Relaxed structures from a DFT study of interstitial F in amorphous Ga-Zn oxide (Ga:Zn = 1:5)

They can include metastable forms and reference structures, such as a clean host or a free molecule. Learned potentials proposed many of the starting structures, and made any amorphous part.

A periodic cell (FGa12O78Zn60, charge -1), relaxed in r2SCAN:
151
Lattice="12.4306 0 0 0 12.4306 0 0 0 12.4306" pbc="T T T"
O 10.968 1.412 0.309
O 4.775 3.179 0.251
Zn 5.162 5.141 0.661
O 9.387 6.607 0.718
Ga 7.833 7.567 0.72
Zn 5.821 1.623 0.772
Zn 3.093 2.423 0.897
O 5.528 10.392 0.854
Zn 0.4 1.28 1.049
Ga 3.913 11.283 0.995
Zn 10.084 2.951 1.078
Zn 0.442 7.144 1.118
O 0.925 9.052 1.151
Zn 10.246 12.162 1.304
O 4.187 0.668 1.392
O 10.087 10.056 1.513
O 3.908 7.876 1.991
O 12.169 12.142 1.96
O 1.596 2.561 2.098
O 11.229 4.167 2.193
Zn 10.414 5.998 2.218
O 7.371 8.494 2.242
Zn 11.824 9.625 2.203
O 8.529 12.073 2.269
Zn 0.754 4.285 2.382
Zn 5.397 9.111 2.355
O 4.779 5.041 2.492
O 1.713 5.974 2.53
Zn 2.37 9.037 2.495
O 3.167 10.801 2.599
O 6.258 1.859 2.749
O 11.642 7.45 2.655
Zn 8.52 10.184 2.723
O 9.01 2.634 2.765
Ga 3.554 6.357 2.926
Ga 7.966 1.139 3.112
Zn 4.715 0.684 3.198
Zn 5.538 3.573 3.457
O 9.093 6.032 3.704
Ga 12.352 12.31 3.765
Zn 11.112 2.9 3.947
Zn 8.577 4.154 3.892
Zn 7.957 7.566 3.857
Zn 2.024 2.312 4.003
Zn 0.525 6.935 3.956
O 12.067 10.452 4.085
O 5.303 9.652 4.199
O 1.822 8.309 4.332
O 1.524 0.517 4.384
O 10.976 0.969 4.386
O 0.576 3.609 4.398
O 3.857 3.029 4.499
Zn 3.789 10.796 4.496
O 8.794 9.261 4.621
O 4.026 6.506 4.744
O 6.875 4.001 4.832
O 7.87 0.474 4.878
Zn 10.543 9.682 4.927
O 4.827 0.144 4.967
O 10.111 3.987 5.259
Zn 10.225 5.93 5.318
Zn 5.195 8.169 5.326
Zn 3.923 4.696 5.529
O 6.933 7.278 5.51
Zn 0.941 9.611 5.505
O 12.192 6.19 5.64
Zn 9.664 0.542 5.704
Ga 6.435 0.112 5.95
O 2.498 10.745 5.936
Zn 4.392 1.911 5.99
Ga 0.652 4.528 5.968
Zn 2.617 7.212 5.992
Zn 6.559 5.511 6.076
Zn 1.754 0.1 6.274
Zn 7.688 3.033 6.431
O 2.281 5.214 6.457
Zn 8.32 8.273 6.507
O 11.586 9.425 6.538
O 6.162 1.813 6.844
O 9.239 1.992 6.929
O 9.77 7.022 6.872
O 2.865 1.539 7.022
Zn 10.524 3.42 7.093
O 4.431 8.263 7.112
O 0.044 0.098 7.158
Zn 11.715 7.587 7.169
O 1.577 8.288 7.22
O 4.915 4.809 7.283
O 6.328 11.368 7.304
O 0.099 3.482 7.391
O 7.802 4.769 7.433
Zn 3.087 9.656 7.428
Zn 11.347 11.099 7.409
O 9.494 11.645 7.465
Zn 7.919 10.787 8.234
Zn 0.063 1.615 8.324
Zn 3.208 4.88 8.251
Zn 9.296 5.758 8.328
O 7.703 8.877 8.264
Zn 9.45 0.915 8.514
Zn 5.728 8.255 8.465
Zn 6.343 4.974 8.708
Ga 3.192 1.562 8.796
Zn 6.255 1.882 8.812
O 10.422 4.311 8.797
Zn 5.224 11.531 8.935
Zn 0.043 4.894 8.957
O 11.986 6.892 8.971
Zn 1.455 7.63 9.022
O 3.515 10.649 8.99
O 1.946 5.764 9.321
O 4.736 0.896 9.436
O 6.504 6.741 9.448
O 1.56 1.171 9.55
O 7.94 1.271 9.638
O 10.962 1.383 9.578
O 3.104 3.275 9.636
Zn 8.102 7.909 9.932
O 6.253 3.53 9.984
O 6.84 11.125 10.135
O 9.473 6.553 10.23
Zn 10.633 3.163 10.399
O 0.063 3.655 10.449
O 5.027 8.797 10.51
Ga 3.377 9.668 10.546
O 1.908 8.599 10.623
Ga 11.27 7.117 10.689
Ga 1.561 2.761 10.777
Zn 4.514 3.819 10.856
Zn 5.389 6.953 11.046
Zn 1.789 12.251 11.04
Ga 7.857 12.402 11.017
Zn 11.137 0.172 11.102
Zn 7.69 2.764 11.06
O 11.143 8.842 11.181
O 0.135 11.38 11.175
Zn 2.049 5.924 11.263
O 4.04 5.698 11.503
O 9.44 11.639 11.507
Zn 6.283 9.918 11.604
Zn 8.744 5.476 11.727
O 7.935 8.793 11.72
Zn 0.482 9.577 11.687
O 9.258 3.642 11.76
O 0.193 6.409 11.815
O 3.14 11.041 11.78
Zn 9.719 9.76 12.031
O 1.825 1.485 12.106
O 7.33 1.235 12.228
F 2.075 4.089 12.173
O 6.746 6.209 12.415

A periodic cell (FGa12O78Zn60, charge -1), relaxed in HSE06:
151
Lattice="12.4306 0 0 0 12.4306 0 0 0 12.4306" pbc="T T T"
O 10.945 1.398 0.318
O 4.754 3.176 0.279
Zn 5.17 5.147 0.676
O 9.409 6.591 0.707
Ga 7.856 7.551 0.71
Zn 5.797 1.614 0.781
Zn 3.08 2.395 0.908
O 5.511 10.371 0.853
Zn 0.377 1.319 1.05
Zn 0.005 7.369 0.991
Ga 3.898 11.251 0.997
Zn 10.038 2.934 1.074
O 0.884 9.104 1.119
Zn 10.148 12.226 1.255
O 4.173 0.632 1.397
O 10.16 10.138 1.484
O 3.932 7.822 2.013
Zn 12.04 10.196 2.037
O 12.157 12.213 2.035
O 1.594 2.537 2.115
O 11.241 4.072 2.193
Zn 10.362 5.865 2.224
O 7.4 8.488 2.219
Zn 5.406 9.085 2.35
O 8.491 12.065 2.279
Zn 0.769 4.279 2.398
O 4.934 5.079 2.526
Zn 2.363 8.939 2.452
O 3.127 10.739 2.573
O 1.865 5.807 2.745
O 11.62 7.242 2.683
Zn 8.577 10.162 2.7
O 6.235 1.835 2.756
O 8.956 2.62 2.751
Ga 3.637 6.311 2.986
Ga 7.937 1.125 3.125
Zn 4.715 0.658 3.199
Zn 5.554 3.555 3.481
O 9.053 5.988 3.696
Zn 7.97 7.558 3.842
Zn 8.556 4.116 3.925
Zn 0.601 6.857 3.887
Ga 12.359 12.39 3.86
Zn 2.038 2.349 4.02
Zn 11.12 2.911 3.961
O 12.135 10.522 4.08
O 5.312 9.649 4.185
O 1.83 8.286 4.319
O 1.546 0.557 4.426
O 10.953 0.994 4.433
O 0.562 3.583 4.43
O 3.869 3.045 4.525
Zn 3.777 10.761 4.463
O 8.864 9.235 4.57
O 4.098 6.503 4.799
Zn 10.638 9.611 4.791
O 7.845 0.472 4.888
O 6.867 3.982 4.875
O 4.817 0.132 4.97
O 10.104 3.987 5.261
Zn 10.251 5.928 5.268
Zn 5.23 8.185 5.343
O 6.965 7.291 5.509
Zn 0.972 9.602 5.477
Zn 3.928 4.699 5.575
O 12.208 6.175 5.624
Zn 9.622 0.549 5.727
O 2.516 10.736 5.927
Ga 6.414 0.11 5.958
Zn 4.378 1.892 5.993
Ga 0.654 4.527 5.974
Zn 2.62 7.206 5.964
Zn 6.577 5.526 6.075
Zn 1.784 0.081 6.301
Zn 7.661 3.033 6.473
O 2.275 5.213 6.476
Zn 8.363 8.276 6.488
O 11.597 9.403 6.472
O 9.784 7.005 6.835
O 6.144 1.798 6.865
O 9.225 2.005 6.947
O 2.876 1.529 7.057
Zn 10.527 3.42 7.086
Zn 11.732 7.569 7.107
O 4.469 8.296 7.12
O 0.059 0.055 7.167
O 1.609 8.287 7.21
O 4.903 4.814 7.323
O 6.329 11.373 7.313
O 0.1 3.474 7.395
Zn 3.105 9.656 7.421
Zn 11.335 11.063 7.356
O 7.784 4.777 7.452
O 9.499 11.65 7.473
O 7.733 8.876 8.25
Zn 7.918 10.783 8.226
Zn 0.069 1.587 8.311
Zn 3.186 4.874 8.271
Zn 9.299 5.762 8.294
Zn 9.441 0.919 8.52
Zn 5.752 8.265 8.471
Zn 6.33 4.985 8.724
Ga 3.187 1.562 8.826
Zn 6.232 1.89 8.832
O 10.425 4.323 8.784
O 11.986 6.896 8.918
Zn 5.224 11.543 8.941
Zn 0.04 4.886 8.955
Zn 1.46 7.609 8.995
O 3.521 10.653 8.987
O 1.935 5.759 9.358
O 4.726 0.897 9.464
O 6.502 6.753 9.461
O 1.552 1.174 9.566
O 7.927 1.272 9.639
O 10.961 1.392 9.567
O 3.091 3.27 9.663
Zn 8.095 7.921 9.934
O 6.235 3.539 10.001
O 6.833 11.121 10.144
O 9.463 6.559 10.199
Zn 10.628 3.179 10.379
O 0.052 3.67 10.469
O 5.022 8.797 10.525
Ga 3.386 9.677 10.535
Ga 11.243 7.136 10.603
O 1.913 8.618 10.579
Ga 1.546 2.773 10.781
Zn 4.498 3.823 10.887
Ga 7.833 12.408 11.008
Zn 11.123 0.185 11.082
Zn 7.671 2.757 11.066
Zn 5.383 6.948 11.055
O 11.132 8.853 11.139
Zn 1.787 12.263 11.062
Zn 2.015 5.932 11.3
O 0.127 11.417 11.28
O 4.037 5.7 11.533
O 9.422 11.662 11.492
Zn 0.492 9.577 11.585
Zn 6.288 9.905 11.612
O 9.244 3.639 11.746
Zn 8.749 5.481 11.706
O 7.956 8.796 11.727
O 0.131 6.469 11.775
O 3.131 11.033 11.777
Zn 9.732 9.784 12.027
O 1.803 1.504 12.109
O 7.3 1.226 12.223
F 2.043 4.107 12.192
O 6.769 6.208 12.401
